Relaxed surfaces of NiIr2 (Immm)

Miller indices refer to the conventional cell with roughly a = 2.7 Å, b = 3.7 Å, c = 7.9 Å. A slab's termination, or an adsorbate's site, needn't be the most stable one. Unless it was free, the lattice is the bulk crystal's, which may come from another functional.

A (110) slab with O added as an adsorbate (Ir24Ni12O), relaxed in RPBE with the first 18 atoms held:
37
Lattice="-6.8661 4.0053 0 -0.0717 -8.0107 0 0 0 20.9439" pbc="T T F"
Ni -6.936 -4.002 5.913
Ni -2.335 -4.002 5.913
Ni -4.6 0.003 5.913
Ir -2.368 -6.661 5.968
Ir -4.633 -5.34 5.968
Ir -4.633 -2.656 5.968
Ir -0.032 -2.656 5.968
Ir -6.897 -1.335 5.968
Ir -2.296 -1.335 5.968
Ir -1.561 -5.272 8.127
Ir -3.821 -3.953 8.127
Ir -3.825 -1.267 8.127
Ir -6.086 0.052 8.127
Ir -1.485 0.052 8.127
Ir -6.09 2.738 8.127
Ni -6.131 -2.622 8.154
Ni -1.53 -2.622 8.154
Ni -3.794 1.383 8.154
Ir -0.749 -6.581 10.323
Ni -3.052 -5.233 10.285
Ir -5.359 -3.892 10.323
Ir -0.757 -3.916 10.319
Ir -3.035 -2.586 10.319
Ni -5.319 -1.231 10.302
Ni -0.711 -1.219 10.308
Ir -3.018 0.099 10.312
Ir -5.293 1.427 10.312
Ir -2.335 -6.552 12.467
Ir -4.553 -5.258 12.468
Ni -2.262 -3.878 12.496
Ir -4.503 -2.529 12.549
Ir -2.225 -1.214 12.474
Ni -4.51 0.155 12.509
Ir -6.827 1.47 12.473
Ni -6.868 -3.888 12.636
Ir -6.851 -1.16 12.55
O -6.083 -2.542 13.807

A (110) slab with O added as an adsorbate (Ir24Ni12O), relaxed in RPBE with the first 18 atoms held:
37
Lattice="-6.8661 4.0053 0 -0.0717 -8.0107 0 0 0 20.9439" pbc="T T F"
Ni -6.936 -4.002 5.913
Ni -2.335 -4.002 5.913
Ni -4.6 0.003 5.913
Ir -2.368 -6.661 5.968
Ir -4.633 -5.34 5.968
Ir -4.633 -2.656 5.968
Ir -0.032 -2.656 5.968
Ir -6.897 -1.335 5.968
Ir -2.296 -1.335 5.968
Ir -1.561 -5.272 8.127
Ir -3.821 -3.953 8.127
Ir -3.825 -1.267 8.127
Ir -6.086 0.052 8.127
Ir -1.485 0.052 8.127
Ir -6.09 2.738 8.127
Ni -6.131 -2.622 8.154
Ni -1.53 -2.622 8.154
Ni -3.794 1.383 8.154
Ir -0.744 -6.577 10.314
Ni -3.044 -5.218 10.278
Ir -5.358 -3.885 10.314
Ir -0.742 -3.906 10.33
Ir -3.035 -2.569 10.33
Ni -5.314 -1.221 10.293
Ni -0.714 -1.224 10.264
Ir -3.025 0.119 10.325
Ir -5.273 1.431 10.325
Ir -2.278 -6.494 12.47
Ir -4.532 -5.179 12.47
Ni -6.852 -3.858 12.499
Ni -2.233 -3.828 12.522
Ir -4.508 -2.553 12.549
Ir -6.87 -1.175 12.549
Ir -2.165 -1.16 12.456
Ir -6.81 1.55 12.456
Ni -4.496 0.181 12.642
O -5.293 -1.185 13.787

A (110) slab with O added as an adsorbate (Ir24Ni12O), relaxed in RPBE with the first 18 atoms held:
37
Lattice="-6.8661 4.0053 0 -0.0717 -8.0107 0 0 0 20.9439" pbc="T T F"
Ni -6.936 -4.002 5.913
Ni -2.335 -4.002 5.913
Ni -4.6 0.003 5.913
Ir -2.368 -6.661 5.968
Ir -4.633 -5.34 5.968
Ir -4.633 -2.656 5.968
Ir -0.032 -2.656 5.968
Ir -6.897 -1.335 5.968
Ir -2.296 -1.335 5.968
Ir -1.561 -5.272 8.127
Ir -3.821 -3.953 8.127
Ir -3.825 -1.267 8.127
Ir -6.086 0.052 8.127
Ir -1.485 0.052 8.127
Ir -6.09 2.738 8.127
Ni -6.131 -2.622 8.154
Ni -1.53 -2.622 8.154
Ni -3.794 1.383 8.154
Ir -0.745 -6.577 10.291
Ni -3.043 -5.246 10.304
Ir -5.37 -3.903 10.332
Ir -0.744 -3.909 10.314
Ir -3.019 -2.575 10.295
Ni -5.325 -1.215 10.322
Ni -0.708 -1.216 10.299
Ir -3.006 0.12 10.331
Ir -5.282 1.425 10.303
Ir -2.323 -6.514 12.547
Ir -4.547 -5.207 12.471
Ni -2.255 -3.824 12.494
Ir -4.494 -2.518 12.463
Ir -6.798 -1.158 12.549
Ir -2.216 -1.238 12.469
Ni -4.511 0.137 12.517
Ir -6.798 1.501 12.474
Ni -6.818 -3.852 12.65
O -0.759 -6.509 13.812

A (110) slab with CO added as an adsorbate (CIr24Ni12O), relaxed in RPBE with the first 18 atoms held:
38
Lattice="-6.8661 4.0053 0 -0.0717 -8.0107 0 0 0 20.9439" pbc="T T F"
Ni -6.936 -4.002 5.913
Ni -2.335 -4.002 5.913
Ni -4.6 0.003 5.913
Ir -2.368 -6.661 5.968
Ir -4.633 -5.34 5.968
Ir -4.633 -2.656 5.968
Ir -0.032 -2.656 5.968
Ir -6.897 -1.335 5.968
Ir -2.296 -1.335 5.968
Ir -1.561 -5.272 8.127
Ir -3.821 -3.953 8.127
Ir -3.825 -1.267 8.127
Ir -6.086 0.052 8.127
Ir -1.485 0.052 8.127
Ir -6.09 2.738 8.127
Ni -6.131 -2.622 8.154
Ni -1.53 -2.622 8.154
Ni -3.794 1.383 8.154
Ir -0.747 -6.566 10.327
Ni -3.044 -5.219 10.289
Ir -5.368 -3.886 10.312
Ir -0.744 -3.915 10.333
Ir -3.02 -2.575 10.313
Ni -5.332 -1.22 10.313
Ni -0.71 -1.223 10.286
Ir -3.015 0.122 10.31
Ir -5.292 1.424 10.316
Ir -2.322 -6.529 12.471
Ir -4.557 -5.184 12.469
Ni -6.85 -3.833 12.509
Ni -2.259 -3.837 12.507
Ir -4.518 -2.515 12.466
Ir -2.22 -1.178 12.469
Ni -4.507 0.169 12.508
Ir -6.812 1.552 12.469
Ir -6.829 -1.162 12.704
C -6.769 -1.201 14.556
O -6.759 -1.214 15.719

A (110) slab with CO added as an adsorbate (CIr24Ni12O), relaxed in RPBE with the first 18 atoms held:
38
Lattice="-6.8661 4.0053 0 -0.0717 -8.0107 0 0 0 20.9439" pbc="T T F"
Ni -6.936 -4.002 5.913
Ni -2.335 -4.002 5.913
Ni -4.6 0.003 5.913
Ir -2.368 -6.661 5.968
Ir -4.633 -5.34 5.968
Ir -4.633 -2.656 5.968
Ir -0.032 -2.656 5.968
Ir -6.897 -1.335 5.968
Ir -2.296 -1.335 5.968
Ir -1.561 -5.272 8.127
Ir -3.821 -3.953 8.127
Ir -3.825 -1.267 8.127
Ir -6.086 0.052 8.127
Ir -1.485 0.052 8.127
Ir -6.09 2.738 8.127
Ni -6.131 -2.622 8.154
Ni -1.53 -2.622 8.154
Ni -3.794 1.383 8.154
Ir -0.747 -6.579 10.314
Ni -3.058 -5.225 10.296
Ir -5.349 -3.898 10.327
Ir -0.745 -3.895 10.318
Ir -3.026 -2.579 10.316
Ni -5.307 -1.227 10.294
Ni -0.709 -1.22 10.291
Ir -3.025 0.105 10.312
Ir -5.277 1.436 10.309
Ir -2.274 -6.517 12.473
Ni -6.886 -3.848 12.509
Ni -2.2 -3.845 12.508
Ir -6.812 -1.178 12.473
Ir -2.199 -1.169 12.473
Ni -4.508 0.162 12.512
Ir -6.819 1.489 12.47
Ir -4.536 -5.194 12.574
Ir -4.55 -2.48 12.586
C -4.556 -3.866 14.111
O -4.573 -3.833 15.297
